Relaxed point defects in Fe4Co3 (R-3m)

Each is one defect in a periodic cell, named by the atoms that it adds and removes. Nearby atoms may have rearranged, and its site needn't be the most stable one. Unless it was free, the lattice is the bulk crystal's, which may come from another functional.

One Fe vacancy (Co33Fe43, net moment 179.9 μB), relaxed in r2SCAN:
76
Lattice="-6.0186 -5.7914 5.7184 -8.0248 2.3166 -5.7184 2.0062 -10.4246 0" pbc="T T T"
Co -6.016 -8.111 -5.71
Co -6.019 -3.493 -4.901
Co -8.024 -0.006 -4.929
Fe -6.019 -5.879 -4.072
Fe -8.024 -2.32 -4.103
Fe -6.094 1.2 -4.075
Fe -8.013 -4.649 -3.264
Fe -4.025 -4.65 -3.263
Fe -10.019 -1.142 -3.266
Fe -6.03 -1.143 -3.267
Fe -6.018 -10.333 -2.492
Fe -7.945 -6.993 -2.489
Fe -4.095 -6.996 -2.492
Fe -10.025 -3.474 -2.459
Fe -6.02 -3.473 -2.454
Fe -4.018 0 -2.456
Fe -8.034 -9.271 -1.592
Fe -4.004 -9.272 -1.593
Fe -10.019 -5.796 -1.618
Fe -6.019 -5.778 -1.589
Fe -2.02 -5.799 -1.621
Fe -12.033 -2.318 -1.624
Fe -8.024 -2.301 -1.62
Fe -4.011 -2.315 -1.612
Co -8.021 -11.583 -0.815
Co -10.031 -8.104 -0.809
Co -6.021 -8.105 -0.805
Co -2.01 -8.105 -0.814
Co -12.034 -4.638 -0.806
Co -8.026 -4.628 -0.814
Co -4.011 -4.633 -0.811
Co -6.02 -1.158 -0.81
Co -2.003 -1.157 -0.803
Co -10.036 -10.426 0.004
Co -6.019 -10.416 -0.017
Co -2.001 -10.427 0.004
Co -12.038 -6.956 0.002
Co -4.018 -6.952 -0.015
Co 0.001 -6.951 -0.001
Co -8.026 -6.946 -0.011
Co -10.032 -3.478 -0.002
Co -6.013 -3.467 0.007
Co -2.007 -3.474 0
Co -10.029 -12.742 0.79
Co -6.018 -12.739 0.809
Co -8.032 -9.267 0.821
Co -4.007 -9.269 0.821
Co -0.001 -9.265 0.791
Co -10.046 -5.785 0.815
Co -6.018 -5.783 0.824
Co -2.007 -5.792 0.808
Co -3.995 -2.308 0.819
Fe -8.028 -11.585 1.615
Fe -4.008 -11.582 1.617
Fe 0.08 -11.538 1.646
Fe -10.038 -8.109 1.619
Fe -6.02 -8.105 1.599
Fe -2.001 -8.108 1.617
Fe -8.029 -4.63 1.616
Fe -4.007 -4.631 1.617
Fe -6.019 -10.425 2.446
Fe -8.046 -13.9 2.452
Fe -1.985 -10.424 2.456
Fe -8.025 -6.949 2.453
Fe -4.011 -6.95 2.453
Fe -6.018 -3.475 2.46
Fe -6.023 -12.741 3.261
Fe -2.002 -12.738 3.265
Fe -8.029 -9.268 3.261
Fe -4.01 -9.269 3.262
Fe -6.017 -5.794 3.284
Fe -6.021 -15.057 4.094
Fe -4.014 -11.586 4.106
Fe -6.019 -8.113 4.092
Co -4.012 -13.905 4.917
Co -6.024 -10.43 4.902

One Co vacancy (Co32Fe44, net moment 180.7 μB), relaxed in r2SCAN:
76
Lattice="-6.0186 -5.7914 5.7184 -8.0248 2.3166 -5.7184 2.0062 -10.4246 0" pbc="T T T"
Co -6.016 -3.468 -4.902
Co -8.027 0.008 -4.918
Fe -6.02 -5.797 -4.099
Fe -8.026 -2.312 -4.104
Fe -6.028 1.164 -4.1
Fe -6.021 -8.104 -3.25
Fe -8.028 -4.63 -3.262
Fe -4.012 -4.631 -3.262
Fe -10.035 -1.157 -3.264
Fe -6.017 -1.156 -3.261
Fe -6.021 -10.425 -2.456
Fe -10.05 -3.474 -2.457
Fe -3.998 0.001 -2.454
Fe -8.027 -6.949 -2.449
Fe -4.012 -6.948 -2.448
Fe -6.022 -3.474 -2.448
Fe -8.033 -9.267 -1.614
Fe -4.009 -9.269 -1.613
Fe -10.029 -5.794 -1.619
Fe -6.018 -5.792 -1.596
Fe -2.004 -5.789 -1.618
Fe -12.105 -2.351 -1.645
Fe -8.03 -2.315 -1.616
Fe -4.019 -2.317 -1.618
Co -8.041 -11.588 -0.816
Co -10.032 -8.105 -0.807
Co -6.021 -8.114 -0.82
Co -1.997 -8.111 -0.812
Co -12.02 -4.643 -0.798
Co -8.031 -4.628 -0.82
Co -4.007 -4.63 -0.819
Co -6.022 -1.159 -0.808
Co -2.029 -1.166 -0.798
Co -10.032 -10.423 0.001
Co -6.026 -10.429 -0.003
Co -2.009 -10.42 0.003
Co -4.014 -6.951 0.015
Co -12.039 -6.948 0.002
Co -8.02 -6.945 0.018
Co -0.003 -6.94 -0.001
Co -10.035 -3.471 -0.003
Co -6.02 -3.481 0.019
Co -2.004 -3.473 -0.003
Co -10.037 -12.741 0.802
Co -6.019 -12.739 0.812
Co -8.028 -9.264 0.813
Co -4.013 -9.268 0.815
Co -0.005 -9.26 0.804
Co -10.029 -5.793 0.814
Co -6.018 -5.793 0.809
Co -2.008 -5.794 0.811
Co -4.019 -2.314 0.814
Fe -8.03 -11.583 1.614
Fe -4.014 -11.595 1.621
Fe 0.004 -11.574 1.617
Fe -10.02 -8.1 1.622
Fe -6.021 -8.121 1.593
Fe -2.019 -8.101 1.62
Fe -8.038 -4.623 1.593
Fe -4.003 -4.624 1.592
Fe -8.025 -13.898 2.457
Fe -6.019 -10.425 2.455
Fe -2.012 -10.423 2.459
Fe -7.938 -6.897 2.497
Fe -4.1 -6.899 2.494
Fe -6.021 -3.572 2.496
Fe -6.01 -12.752 3.266
Fe -2.019 -12.751 3.264
Fe -8.019 -9.25 3.263
Fe -4.021 -9.248 3.265
Fe -5.959 -15.089 4.076
Fe -4.014 -11.57 4.1
Fe -6.02 -8.033 4.074
Co -4.015 -13.871 4.922
Co -6.02 -10.408 4.903
Fe -6.023 -5.786 5.625
